Relaxed structures from a DFT study of these cases:
- bis(ethylcyclopentadienyl)ruthenium adsorbed on a full inhibitor layer of (tert-butyl)(dimethylamino)dimethylsilane (bound by SiMe2(tBu)(NMe2) + H* → SiC6H15* + C2H7N; 0.7 per nm²) on methylated amorphous SiO2 (a model of SiOCH), with 2.8 Si-CH3 and 1.4 OH per nm²
- the reaction O-H* + Ru(EtCp)2 → O-Ru(EtCp)* + EtCpH (Ru(EtCp)2 = bis(ethylcyclopentadienyl)ruthenium) at a full inhibitor layer of (tert-butyl)(dimethylamino)dimethylsilane (bound by SiMe2(tBu)(NMe2) + H* → SiC6H15* + C2H7N; 0.7 per nm²) on methylated amorphous SiO2 (a model of SiOCH), with 2.8 Si-CH3 and 1.4 OH per nm²
- the reaction O-[C6H15Si]* + Ru(EtCp)2 → O-Ru(EtCp)* + [C6H15Si]EtCp (Ru(EtCp)2 = bis(ethylcyclopentadienyl)ruthenium) at a full inhibitor layer of (tert-butyl)(dimethylamino)dimethylsilane (bound by SiMe2(tBu)(NMe2) + H* → SiC6H15* + C2H7N; 0.7 per nm²) on methylated amorphous SiO2 (a model of SiOCH), with 2.8 Si-CH3 and 1.4 OH per nm²

They can include metastable forms and reference structures, such as a clean host or a free molecule. Learned potentials proposed many of the starting structures, and made any amorphous part.

A slab (C24H52O56RuSi30), relaxed in r2SCAN+rVV10 with the first 34 atoms held:
163
Lattice="12.0481 0 0 -0.1842 12.0409 0 0 0 30" pbc="T T F"
H 6.495 8.504 6
H 1.397 2.37 6.221
H 5.891 4.253 6.189
H 11.44 11.547 6.236
O 0.269 11.591 6.618
O 0.771 2.226 6.933
O 8.161 3.645 7.092
H 10.633 4.226 7.212
Si 6.606 3.958 7.436
Si 6.571 8.685 7.449
Si 0.771 0.764 7.654
O 7.192 10.182 7.744
H 2.94 4.14 7.884
Si 9.444 3.98 8.027
O 5.941 2.668 8.148
O 7.549 7.546 8.092
O 5.076 8.57 8.086
O 2.237 0.405 8.21
O 6.488 5.182 8.481
O 9.145 0.083 8.704
O 11.695 0.874 8.784
O 9.067 5.368 8.81
O 3.884 10.753 8.875
O 9.703 2.679 8.951
Si 7.654 6.183 8.968
Si 7.948 10.878 9.001
Si 3.326 0.06 9.346
Si 10.2 1.178 9.301
Si 4.285 9.267 9.312
O 8.806 9.659 9.647
O 2.968 8.441 9.835
O 6.863 11.426 10.101
O 5.329 9.28 10.562
O 2.308 11.819 10.685
Si 3.021 4.298 9.329
O 3.03 5.893 9.462
O 4.475 1.161 9.663
Si 5.37 2.512 9.67
O 4.385 3.741 9.993
O 1.803 3.605 10.149
O 7.298 6.468 10.513
Si 2.855 7.021 10.573
O 6.54 2.624 10.809
O 10.327 1.086 10.904
Si 9.197 9.478 11.214
O 1.406 6.785 11.268
O 11.729 3.259 11.542
O 10.675 10.028 11.481
O 4.132 7.035 11.587
Si 1.3 3.317 11.664
O 9.015 7.964 11.72
Si 7.091 11.467 11.716
Si 10.47 2.331 11.93
O 9.044 3.153 11.871
Si 4.968 8.402 11.919
Si 7.581 2.411 12.037
Si 7.669 7.088 11.951
Si 2.001 0.298 12.129
O 7.936 0.845 12.062
O 8.169 10.346 12.098
O 1.969 1.931 12.212
O 0.31 11.838 12.328
O 6.407 7.966 12.52
O 1.69 4.576 12.642
Si 1.156 6.121 12.731
O 5.862 11.273 12.749
Si 11.427 10.613 12.783
O 3.976 9.255 12.867
O 7.988 5.948 13.022
O 11.695 6.13 13.325
O 0.27 9.365 13.288
O 2.729 11.622 13.263
O 10.766 1.822 13.422
O 7.072 2.758 13.538
H 9.235 3.888 13.742
O 1.927 7.176 13.717
O 10.395 11.248 13.879
Si 3.348 10.286 13.951
Si 1.129 8.476 14.335
Si 5.959 11.252 14.415
Si 10.325 0.706 14.509
O 9.185 4.286 14.622
Si 8.501 5.772 14.561
H 7.021 9.106 14.744
H 8.258 10.356 14.698
O 8.772 1.012 14.831
O 6.223 0.731 14.941
Si 7.376 1.87 14.911
Si 11.287 6.473 14.903
O 9.705 6.828 14.908
O 2.261 9.494 14.874
O 4.52 10.719 14.953
C 7.258 10.124 15.057
O 0.055 7.839 15.362
H 11.647 4.132 15.55
H 6.234 5.515 15.478
H 2.962 5.944 15.635
C 7.137 6.067 15.739
H 6.882 7.128 15.729
O 11.219 0.874 15.817
C 11.78 5.102 16.029
H 7.257 10.157 16.15
H 0.771 5.22 16.347
H 4.029 8.323 16.283
H 10.142 10.186 16.358
C 7.234 2.793 16.489
H 6.362 3.449 16.496
C 3.603 6.135 16.482
H 2.077 0.637 16.582
H 8.12 3.383 16.71
H 1.352 11.009 16.729
H 7.409 5.811 16.764
C 4.185 7.396 16.815
H 11.163 5.108 16.931
H 8.813 0.062 17.24
C 1.297 11.995 17.195
Si 11.784 0.587 17.343
H 7.096 2.052 17.281
C 4.048 5.176 17.444
H 11.481 9.617 17.351
C 10.482 10.057 17.388
H 3.785 4.129 17.464
H 5.125 9.999 17.509
H 0.455 2.901 17.802
H 0.169 7.36 17.768
H 9.82 9.32 17.86
C 4.996 7.231 17.984
H 6.841 8.261 18.137
H 10.804 2.694 18.232
C 10.464 11.369 18.181
H 1.781 11.931 18.173
C 9.029 11.906 18.238
C 11.785 2.214 18.255
C 4.907 5.851 18.368
Ru 2.936 6.743 18.479
C 5.277 9.685 18.543
C 0.819 7.262 18.623
C 5.855 8.276 18.623
H 8.374 11.168 18.717
H 9.146 0.789 18.818
H 1.661 9.326 18.826
H 4.308 9.728 19.043
H 5.944 10.408 19.017
H 0.616 5.106 19.19
H 5.412 5.402 19.212
C 1.61 8.309 19.186
H 0.024 2.076 19.3
C 1.061 6.073 19.377
H -0.072 10.715 19.627
C 10.955 11.101 19.609
H 6.029 8 19.668
H 3.187 3.881 20.15
H 10.319 10.348 20.088
H 10.92 12.002 20.228
C 2.337 7.765 20.29
C 2.006 6.374 20.413
H 1.573 3.605 20.802
H 3.03 8.298 20.924
C 2.567 3.987 21.042
C 2.506 5.446 21.476
H 2.981 3.36 21.832
H 3.497 5.783 21.792
H 1.858 5.536 22.357

A slab (C24H52O56RuSi30), relaxed in r2SCAN+rVV10 with the first 34 atoms held:
163
Lattice="12.0481 0 0 -0.1842 12.0409 0 0 0 30" pbc="T T F"
H 6.495 8.504 6
H 1.397 2.37 6.221
H 5.891 4.253 6.189
H 11.44 11.547 6.236
O 0.269 11.591 6.618
O 0.771 2.226 6.933
O 8.161 3.645 7.092
H 10.633 4.226 7.212
Si 6.606 3.958 7.436
Si 6.571 8.685 7.449
Si 0.771 0.764 7.654
O 7.192 10.182 7.744
H 2.94 4.14 7.884
Si 9.444 3.98 8.027
O 5.941 2.668 8.148
O 7.549 7.546 8.092
O 5.076 8.57 8.086
O 2.237 0.405 8.21
O 6.488 5.182 8.481
O 9.145 0.083 8.704
O 11.695 0.874 8.784
O 9.067 5.368 8.81
O 3.884 10.753 8.875
O 9.703 2.679 8.951
Si 7.654 6.183 8.968
Si 7.948 10.878 9.001
Si 3.326 0.06 9.346
Si 10.2 1.178 9.301
Si 4.285 9.267 9.312
O 8.806 9.659 9.647
O 2.968 8.441 9.835
O 6.863 11.426 10.101
O 5.329 9.28 10.562
O 2.308 11.819 10.685
Si 3.02 4.297 9.33
O 3.026 5.893 9.46
O 4.474 1.162 9.663
Si 5.37 2.512 9.67
O 4.386 3.742 9.992
O 1.804 3.604 10.152
O 7.297 6.468 10.512
Si 2.855 7.02 10.573
O 6.54 2.623 10.809
O 10.327 1.087 10.904
Si 9.199 9.476 11.212
O 1.411 6.783 11.276
O 11.729 3.26 11.544
O 10.678 10.021 11.48
O 4.138 7.032 11.579
Si 1.3 3.315 11.666
O 9.014 7.963 11.719
Si 7.092 11.466 11.715
Si 10.471 2.329 11.933
O 9.044 3.151 11.878
Si 7.666 7.09 11.949
Si 4.968 8.402 11.918
Si 7.581 2.409 12.039
Si 2.001 0.294 12.13
O 7.937 0.843 12.062
O 8.173 10.347 12.096
O 1.966 1.927 12.212
O 0.312 11.829 12.331
O 6.407 7.969 12.519
O 1.693 4.571 12.646
Si 1.162 6.117 12.74
O 5.864 11.271 12.749
Si 11.428 10.605 12.784
O 3.974 9.251 12.866
O 7.981 5.95 13.022
O 11.7 6.126 13.331
O 0.269 9.356 13.293
O 2.73 11.62 13.263
O 10.772 1.816 13.422
O 7.069 2.752 13.539
H 9.216 3.896 13.739
O 1.933 7.168 13.73
O 10.393 11.24 13.876
Si 3.349 10.282 13.951
Si 1.132 8.469 14.341
Si 5.962 11.247 14.415
Si 10.33 0.699 14.507
O 9.171 4.291 14.621
Si 8.493 5.78 14.562
H 7.031 9.103 14.724
H 8.264 10.357 14.697
O 8.777 1.012 14.831
O 6.226 0.725 14.949
Si 7.379 1.866 14.913
Si 11.282 6.473 14.904
O 9.701 6.834 14.903
O 2.264 9.49 14.877
O 4.523 10.714 14.95
C 7.264 10.118 15.051
O 0.06 7.83 15.37
H 6.231 5.513 15.487
H 11.579 4.127 15.568
C 7.128 6.077 15.742
H 6.863 7.136 15.722
O 11.229 0.858 15.813
H 2.919 5.71 15.772
C 11.746 5.097 16.036
H 7.261 10.137 16.144
H 0.743 5.184 16.345
H 3.881 8.164 16.304
H 10.216 10.141 16.357
C 7.242 2.792 16.491
H 6.368 3.445 16.504
H 2.106 0.638 16.638
C 3.565 5.967 16.596
H 8.127 3.385 16.704
H 1.368 11.01 16.723
H 7.405 5.833 16.768
H 11.138 5.134 16.943
C 4.091 7.268 16.868
H 8.827 0.01 17.182
C 1.304 11.983 17.214
Si 11.788 0.574 17.344
H 7.114 2.052 17.285
H 5.069 9.931 17.348
H 11.527 9.601 17.404
C 10.522 10.029 17.401
C 4.07 5.07 17.586
H 3.854 4.014 17.658
H 0.437 2.894 17.782
H 0.184 7.344 17.79
H 9.852 9.291 17.859
C 4.932 7.186 18.025
H 6.755 8.256 18.136
C 11.776 2.205 18.249
H 10.791 2.676 18.224
C 10.464 11.351 18.175
H 1.76 11.889 18.203
C 9.02 11.866 18.19
C 5.163 9.681 18.405
C 4.913 5.821 18.464
Ru 2.894 6.622 18.57
C 5.76 8.291 18.603
C 0.789 7.178 18.667
H 8.364 11.121 18.657
H 9.107 0.753 18.761
H 4.162 9.732 18.838
H 5.786 10.443 18.877
H 1.652 9.208 19.047
H 0.534 4.991 19.09
H 0.021 2.084 19.294
H 5.452 5.428 19.315
C 1.572 8.169 19.333
C 0.979 5.94 19.351
C 10.923 11.111 19.618
H 5.92 8.096 19.667
H -0.098 10.739 19.669
H 10.286 10.355 20.092
H 10.859 12.019 20.223
C 1.876 6.172 20.439
C 2.248 7.557 20.437
H 3.603 9.101 20.956
H 2.218 5.427 21.141
H 4.764 6.879 21.381
C 3.101 8.261 21.445
C 4.13 7.366 22.124
H 2.448 8.702 22.208
H 3.649 6.584 22.714
H 4.764 7.944 22.797

A slab (C10H34O56Si30), relaxed in r2SCAN+rVV10 with the first 34 atoms held:
130
Lattice="12.0481 0 0 -0.1842 12.0409 0 0 0 27.5" pbc="T T F"
H 6.495 8.504 6
H 1.397 2.37 6.221
H 5.891 4.253 6.189
H 11.44 11.547 6.235
O 0.269 11.591 6.618
O 0.771 2.226 6.933
O 8.161 3.645 7.092
H 10.633 4.226 7.212
Si 6.606 3.958 7.436
Si 6.571 8.685 7.449
Si 0.771 0.764 7.654
O 7.192 10.182 7.743
H 2.94 4.14 7.884
Si 9.444 3.98 8.027
O 5.941 2.668 8.148
O 7.549 7.546 8.092
O 5.076 8.57 8.086
O 2.237 0.405 8.21
O 6.488 5.182 8.481
O 9.145 0.083 8.704
O 11.695 0.874 8.784
O 9.067 5.368 8.81
O 3.884 10.753 8.875
O 9.703 2.679 8.951
Si 7.654 6.183 8.968
Si 7.948 10.878 9
Si 3.326 0.06 9.347
Si 10.2 1.178 9.301
Si 4.285 9.267 9.312
O 8.806 9.659 9.647
O 2.968 8.441 9.835
O 6.863 11.426 10.101
O 5.329 9.28 10.562
O 2.308 11.819 10.685
Si 3.018 4.297 9.33
O 3.019 5.892 9.465
O 4.474 1.163 9.662
Si 5.368 2.513 9.67
O 4.385 3.744 9.991
O 1.804 3.599 10.15
O 7.304 6.463 10.516
Si 2.85 7.022 10.576
O 6.538 2.627 10.809
O 10.324 1.087 10.904
Si 9.201 9.48 11.212
O 1.405 6.787 11.277
O 11.727 3.259 11.538
O 10.68 10.026 11.477
O 4.133 7.033 11.583
Si 1.298 3.314 11.664
O 9.018 7.967 11.72
Si 7.092 11.466 11.715
Si 10.469 2.33 11.931
O 9.042 3.153 11.877
Si 4.967 8.402 11.917
Si 7.579 2.41 12.038
Si 7.672 7.092 11.951
Si 2.004 0.294 12.132
O 7.934 0.845 12.061
O 8.174 10.349 12.096
O 1.967 1.928 12.214
O 0.314 11.832 12.33
O 6.406 7.965 12.517
O 1.685 4.573 12.641
Si 1.155 6.12 12.741
O 5.863 11.27 12.746
Si 11.431 10.607 12.781
O 3.976 9.251 12.867
O 7.997 5.964 13.036
O 11.693 6.13 13.341
O 0.269 9.356 13.29
O 2.732 11.617 13.263
O 10.772 1.818 13.419
O 7.069 2.755 13.539
H 9.209 3.889 13.746
O 1.931 7.17 13.726
O 10.396 11.242 13.874
Si 3.352 10.281 13.957
Si 1.135 8.473 14.338
Si 5.962 11.245 14.412
Si 10.33 0.701 14.504
O 9.164 4.282 14.628
Si 8.498 5.775 14.575
H 7.054 9.109 14.687
H 8.27 10.377 14.709
O 8.776 1.008 14.822
O 6.228 0.724 14.94
Si 7.381 1.861 14.907
Si 11.299 6.476 14.922
O 2.264 9.492 14.878
O 9.71 6.811 14.951
C 7.268 10.118 15.041
O 4.527 10.715 14.951
H 6.227 5.482 15.437
O 0.068 7.84 15.376
H 11.431 4.154 15.717
C 7.103 6.06 15.734
H 6.83 7.117 15.716
O 11.216 0.868 15.815
H 0.875 5.058 16.049
C 11.832 5.115 16.036
H 7.246 10.112 16.134
H 10.305 10.128 16.32
C 7.252 2.769 16.496
H 6.349 3.379 16.538
H 2.077 0.799 16.62
H 8.117 3.395 16.694
H 1.428 11.142 16.682
H 7.361 5.803 16.762
H 11.502 5.304 17.06
C 1.509 0.06 17.192
H 8.667 11.966 17.208
Si 11.783 0.595 17.344
H 7.175 2.014 17.282
H 11.627 9.599 17.357
C 10.614 10.006 17.361
H 0.309 2.94 17.844
H 9.959 9.245 17.804
H 10.664 2.629 18.225
C 10.525 11.31 18.16
C 9.066 11.781 18.208
H 1.802 12.009 18.171
C 11.671 2.207 18.272
H 8.439 11.012 18.677
H 9.136 0.658 18.791
H 11.936 2.08 19.324
H 0.008 10.71 19.605
C 11.019 11.055 19.589
H 10.408 10.277 20.062
H 10.949 11.949 20.214

A slab (C10H34O56Si30), relaxed in r2SCAN+rVV10 with the first 34 atoms held:
130
Lattice="12.0481 0 0 -0.1842 12.0409 0 0 0 27.5" pbc="T T F"
H 6.495 8.504 6
H 1.397 2.37 6.221
H 5.891 4.253 6.189
H 11.44 11.547 6.235
O 0.269 11.591 6.618
O 0.771 2.226 6.933
O 8.161 3.645 7.092
H 10.633 4.226 7.212
Si 6.606 3.958 7.436
Si 6.571 8.685 7.449
Si 0.771 0.764 7.654
O 7.192 10.182 7.743
H 2.94 4.14 7.884
Si 9.444 3.98 8.027
O 5.941 2.668 8.148
O 7.549 7.546 8.092
O 5.076 8.57 8.086
O 2.237 0.405 8.21
O 6.488 5.182 8.481
O 9.145 0.083 8.704
O 11.695 0.874 8.784
O 9.067 5.368 8.81
O 3.884 10.753 8.875
O 9.703 2.679 8.951
Si 7.654 6.183 8.968
Si 7.948 10.878 9
Si 3.326 0.06 9.347
Si 10.2 1.178 9.301
Si 4.285 9.267 9.312
O 8.806 9.659 9.647
O 2.968 8.441 9.835
O 6.863 11.426 10.101
O 5.329 9.28 10.562
O 2.308 11.819 10.685
Si 3.017 4.297 9.33
O 3.016 5.891 9.468
O 4.474 1.163 9.663
Si 5.368 2.514 9.67
O 4.385 3.744 9.991
O 1.804 3.596 10.149
O 7.303 6.463 10.516
Si 2.849 7.023 10.577
O 6.539 2.627 10.809
O 10.325 1.087 10.904
Si 9.2 9.479 11.213
O 1.404 6.79 11.28
O 11.728 3.258 11.54
O 10.679 10.023 11.477
O 4.132 7.033 11.584
Si 1.299 3.313 11.664
O 9.015 7.966 11.72
Si 7.092 11.467 11.715
Si 10.47 2.33 11.931
O 9.043 3.154 11.877
Si 4.966 8.402 11.918
Si 7.58 2.411 12.037
Si 7.67 7.091 11.952
Si 2.003 0.294 12.132
O 7.936 0.846 12.059
O 8.173 10.349 12.097
O 1.967 1.928 12.215
O 0.312 11.833 12.326
O 6.405 7.965 12.518
O 1.686 4.574 12.64
Si 1.155 6.12 12.743
O 5.862 11.273 12.746
Si 11.431 10.607 12.78
O 3.976 9.252 12.867
O 7.994 5.962 13.035
O 11.694 6.128 13.342
O 0.274 9.359 13.288
O 2.728 11.616 13.264
O 10.771 1.817 13.42
O 7.069 2.754 13.538
H 9.22 3.892 13.746
O 1.931 7.169 13.729
O 10.397 11.241 13.874
Si 3.352 10.281 13.958
Si 1.136 8.474 14.338
Si 5.96 11.248 14.413
Si 10.329 0.699 14.504
O 9.163 4.28 14.629
Si 8.497 5.774 14.575
H 7.049 9.111 14.686
H 8.268 10.377 14.714
O 8.775 1.006 14.822
O 6.226 0.726 14.941
Si 7.381 1.862 14.907
Si 11.297 6.478 14.922
O 9.708 6.812 14.947
O 2.266 9.49 14.88
C 7.264 10.119 15.043
O 4.525 10.718 14.951
H 6.226 5.484 15.444
O 0.065 7.844 15.374
H 11.441 4.157 15.719
C 7.105 6.06 15.737
H 6.835 7.118 15.719
O 11.215 0.864 15.815
C 11.827 5.122 16.044
H 0.871 5.075 16.076
H 7.238 10.112 16.135
H 10.243 10.146 16.318
C 7.251 2.771 16.496
H 6.352 3.387 16.532
H 2.071 0.764 16.613
H 8.118 3.392 16.7
H 1.412 11.111 16.698
H 7.366 5.803 16.764
H 11.477 5.308 17.062
C 1.501 0.036 17.196
H 8.653 12.012 17.234
Si 11.778 0.587 17.344
H 7.163 2.017 17.282
H 11.57 9.589 17.334
C 10.564 10.012 17.354
H 0.332 2.925 17.846
H 9.903 9.259 17.801
H 10.679 2.639 18.206
C 10.506 11.313 18.162
C 9.057 11.807 18.229
H 1.795 11.996 18.175
C 11.679 2.203 18.268
H 8.42 11.043 18.693
H 9.148 0.677 18.825
H 11.928 2.078 19.324
H -0.006 10.672 19.583
C 11.013 11.039 19.583
H 10.392 10.272 20.061
H 10.97 11.932 20.213

A slab (C24H52O56RuSi30), relaxed in r2SCAN+rVV10 with the first 34 atoms held:
163
Lattice="12.0481 0 0 -0.1842 12.0409 0 0 0 30" pbc="T T F"
H 6.495 8.504 6
H 1.397 2.37 6.221
H 5.891 4.253 6.189
H 11.44 11.547 6.235
O 0.269 11.591 6.618
O 0.771 2.226 6.933
O 8.161 3.645 7.092
H 10.633 4.226 7.212
Si 6.606 3.958 7.436
Si 6.571 8.685 7.449
Si 0.771 0.764 7.654
O 7.192 10.182 7.744
H 2.94 4.14 7.884
Si 9.444 3.98 8.027
O 5.941 2.668 8.148
O 7.549 7.546 8.092
O 5.076 8.57 8.086
O 2.237 0.405 8.21
O 6.488 5.182 8.481
O 9.145 0.083 8.704
O 11.695 0.874 8.784
O 9.067 5.368 8.81
O 3.884 10.753 8.875
O 9.703 2.679 8.951
Si 7.654 6.183 8.968
Si 7.948 10.878 9.001
Si 3.326 0.06 9.346
Si 10.2 1.178 9.301
Si 4.285 9.267 9.312
O 8.806 9.659 9.647
O 2.968 8.441 9.835
O 6.863 11.426 10.101
O 5.329 9.28 10.562
O 2.308 11.819 10.685
Si 3.03 4.287 9.319
O 3.066 5.883 9.442
O 4.475 1.159 9.663
Si 5.367 2.511 9.661
O 4.385 3.735 9.997
O 1.812 3.561 10.109
Si 2.865 7.011 10.545
O 7.332 6.365 10.56
O 6.55 2.647 10.765
O 10.359 1.099 10.902
O 1.397 6.753 11.185
Si 9.164 9.467 11.216
O 11.757 3.278 11.538
O 10.644 9.99 11.522
Si 1.324 3.29 11.631
O 4.117 7.043 11.59
O 8.995 7.938 11.643
O 9.07 3.2 11.73
Si 7.089 11.506 11.723
Si 10.47 2.377 11.9
Si 4.981 8.396 11.92
O 7.954 0.888 12.004
Si 7.632 2.467 11.954
Si 7.696 7.031 11.997
Si 1.957 0.266 12.116
O 8.134 10.346 12.102
O 1.947 1.897 12.211
O 0.273 11.791 12.302
O 6.41 7.931 12.504
O 1.786 4.552 12.57
Si 1.185 6.073 12.64
Si 11.396 10.584 12.814
O 5.867 11.38 12.789
O 4.043 9.26 12.918
O 11.726 6.002 13.229
O 8.064 6.093 13.256
O 2.641 11.555 13.253
O 10.723 1.863 13.404
O 7.14 2.861 13.446
O 0.201 9.333 13.39
O 1.929 7.15 13.619
H 10.11 8.288 13.921
O 10.397 11.263 13.906
H 8.52 9.007 14.023
Si 3.304 10.259 13.962
H 5.556 5.983 14.176
Si 1.097 8.369 14.335
Si 10.264 0.727 14.459
C 9.211 8.349 14.532
Si 5.838 11.462 14.454
O 8.68 0.93 14.68
Si 7.407 1.956 14.794
Si 8.557 6.636 14.777
O 6.103 0.981 14.912
Si 11.51 6.064 14.875
O 2.251 9.392 14.869
C 4.912 5.929 15.041
H 8.092 10.602 14.984
O 4.405 10.871 14.958
O 9.953 5.818 15.183
O 0.085 7.559 15.332
H 0.078 3.763 15.377
H 4.364 8.072 15.384
H 6.83 9.417 15.383
C 7.084 10.479 15.355
H 4.89 3.737 15.475
H 1.508 4.806 15.452
H 9.483 8.8 15.488
C 0.446 4.741 15.697
C 4.328 7.045 15.705
O 11.06 0.962 15.821
C 4.62 4.742 15.757
O 7.484 6.471 15.905
H 8.651 3.528 16.138
H 2.017 0.624 16.206
H 11.742 10.255 16.202
C 7.703 2.994 16.257
H 6.94 3.749 16.43
H 7.057 10.86 16.378
H 1.732 2.336 16.509
H 0.347 4.804 16.783
C 1.601 1.335 16.925
C 3.851 5.13 16.898
C 3.631 6.55 16.856
H 7.781 2.35 17.138
Ru 5.777 6.129 17.079
H 1.873 7.669 17.116
C 0.093 10.269 17.221
H 1.172 10.428 17.162
H 9.488 10.955 17.168
Si 11.849 0.984 17.261
H 5.126 9.505 17.482
H 3.447 4.456 17.638
H 7.62 9.204 17.643
H -0.077 9.27 17.644
H 10.971 3.245 17.743
C 2.712 7.338 17.737
H 2.202 1.27 17.836
H 8.677 6.722 17.805
H 3.208 8.256 18.064
C 11.442 11.332 18.072
C 9.954 10.982 18.157
C 11.079 2.32 18.313
H 5.87 10.85 18.344
H 7.735 4.311 18.444
C 5.674 9.777 18.386
C 6.97 8.986 18.493
C 7.255 5.268 18.573
H 1.551 5.718 18.591
C 7.997 6.577 18.645
C 6.806 7.509 18.587
H 9.833 9.987 18.601
H 10.083 2.033 18.658
H 9.392 11.689 18.775
C 2.153 6.566 18.925
C 5.964 5.43 19.112
C 5.683 6.837 19.116
H 11.687 2.538 19.195
H 5.026 9.602 19.249
H 5.298 4.649 19.45
H 7.53 9.318 19.38
H 1.51 7.208 19.527
H 4.77 7.298 19.458
C -0.003 11.336 19.481
H 1.065 11.569 19.467
H 2.938 6.173 19.574
H 8.567 6.694 19.583
H -0.116 10.346 19.939
H 11.733 0.017 20.135

A slab (C17H42O56RuSi30), relaxed in r2SCAN+rVV10 with the first 34 atoms held:
146
Lattice="12.0481 0 0 -0.1842 12.0409 0 0 0 30" pbc="T T F"
H 6.495 8.504 6
H 1.397 2.37 6.221
H 5.891 4.253 6.189
H 11.44 11.547 6.235
O 0.269 11.591 6.618
O 0.771 2.226 6.933
O 8.161 3.645 7.092
H 10.633 4.226 7.212
Si 6.606 3.958 7.436
Si 6.571 8.685 7.449
Si 0.771 0.764 7.654
O 7.192 10.182 7.744
H 2.94 4.14 7.884
Si 9.444 3.98 8.027
O 5.941 2.668 8.148
O 7.549 7.546 8.092
O 5.076 8.57 8.086
O 2.237 0.405 8.21
O 6.488 5.182 8.481
O 9.145 0.083 8.704
O 11.695 0.874 8.784
O 9.067 5.368 8.81
O 3.884 10.753 8.875
O 9.703 2.679 8.951
Si 7.654 6.183 8.968
Si 7.948 10.878 9.001
Si 3.326 0.06 9.346
Si 10.2 1.178 9.301
Si 4.285 9.267 9.312
O 8.806 9.659 9.647
O 2.968 8.441 9.835
O 6.863 11.426 10.101
O 5.329 9.28 10.562
O 2.308 11.819 10.685
Si 3.03 4.28 9.317
O 3.079 5.877 9.429
O 4.477 1.157 9.663
Si 5.367 2.509 9.661
O 4.384 3.732 10.004
O 1.813 3.545 10.098
O 7.325 6.392 10.538
Si 2.869 7.006 10.53
O 6.541 2.646 10.777
O 10.344 1.091 10.905
O 1.388 6.744 11.139
Si 9.174 9.481 11.217
O 11.761 3.25 11.534
O 10.646 10.026 11.528
Si 1.328 3.278 11.623
O 4.123 7.032 11.574
O 9.064 3.198 11.712
O 9.015 7.954 11.661
Si 7.085 11.5 11.731
Si 10.46 2.373 11.9
Si 4.995 8.381 11.916
O 7.926 0.891 12.041
Si 7.629 2.474 11.962
Si 7.716 7.031 11.97
Si 1.961 0.257 12.124
O 8.137 10.347 12.105
O 1.968 1.894 12.214
O 0.268 11.814 12.347
O 1.779 4.561 12.536
O 6.424 7.907 12.499
Si 1.165 6.079 12.598
Si 11.355 10.628 12.844
O 5.881 11.338 12.816
O 4.062 9.224 12.936
H 4.655 4.525 13.002
O 8.133 6.002 13.127
O 11.711 5.982 13.184
O 2.651 11.519 13.237
O 10.679 1.888 13.418
O 7.15 2.909 13.452
O 0.114 9.372 13.469
O 1.879 7.188 13.561
O 10.311 11.313 13.894
C 4.391 4.651 14.043
Si 3.306 10.225 13.969
H 9.918 8.348 14.215
H 8.232 8.827 14.191
H 4.465 6.886 14.335
Si 1.051 8.373 14.339
Si 10.204 0.772 14.487
Si 5.825 11.459 14.478
H 4.084 2.537 14.738
C 4.316 5.9 14.746
Si 8.54 6.411 14.695
C 8.956 8.209 14.711
O 8.633 1.043 14.763
Si 7.315 2.017 14.821
Si 11.531 6.014 14.837
O 6.049 0.998 14.872
O 2.237 9.367 14.863
C 4.086 3.593 14.962
O 4.391 10.862 14.963
O 9.98 5.716 15.118
H 8.069 10.63 15.209
H 1.544 4.765 15.342
O 0.058 7.517 15.313
H 0.113 3.726 15.397
C 7.03 10.536 15.5
C 0.499 4.717 15.649
Ru 5.811 4.721 15.571
H 6.763 9.481 15.551
O 7.424 5.886 15.684
H 9.059 8.576 15.733
O 11.013 0.971 15.844
H 1.922 0.177 16.102
C 4.01 5.616 16.124
C 3.87 4.18 16.239
H 11.204 10.139 16.177
H 1.818 1.93 16.267
C 7.493 2.992 16.384
H 8.339 3.68 16.38
H 6.915 10.947 16.508
H 0.47 4.835 16.734
C 1.628 0.983 16.78
H 6.59 3.483 16.847
H 4.245 7.582 16.854
H 0.735 10.086 16.982
H 7.688 2.218 17.137
C 11.703 10.092 17.15
Si 11.876 0.857 17.242
H 3.663 3.638 17.151
C 3.81 6.638 17.194
H 2.731 6.818 17.294
H 9.206 11.259 17.354
H 11.434 9.13 17.6
H 2.286 0.937 17.651
H 11.36 3.211 17.782
C 11.274 11.248 18.059
C 11.354 2.272 18.338
C 9.761 11.158 18.29
H 5.477 6.103 18.46
C 4.398 6.248 18.545
H 10.343 2.128 18.725
H 9.503 10.183 18.719
H 3.96 5.321 18.921
H 9.405 11.925 18.982
H -0.025 2.386 19.194
H 4.212 7.026 19.285
H 1.042 11.178 19.279
C -0.044 11.135 19.402
H 11.768 10.176 19.879
H 11.709 11.927 20.095
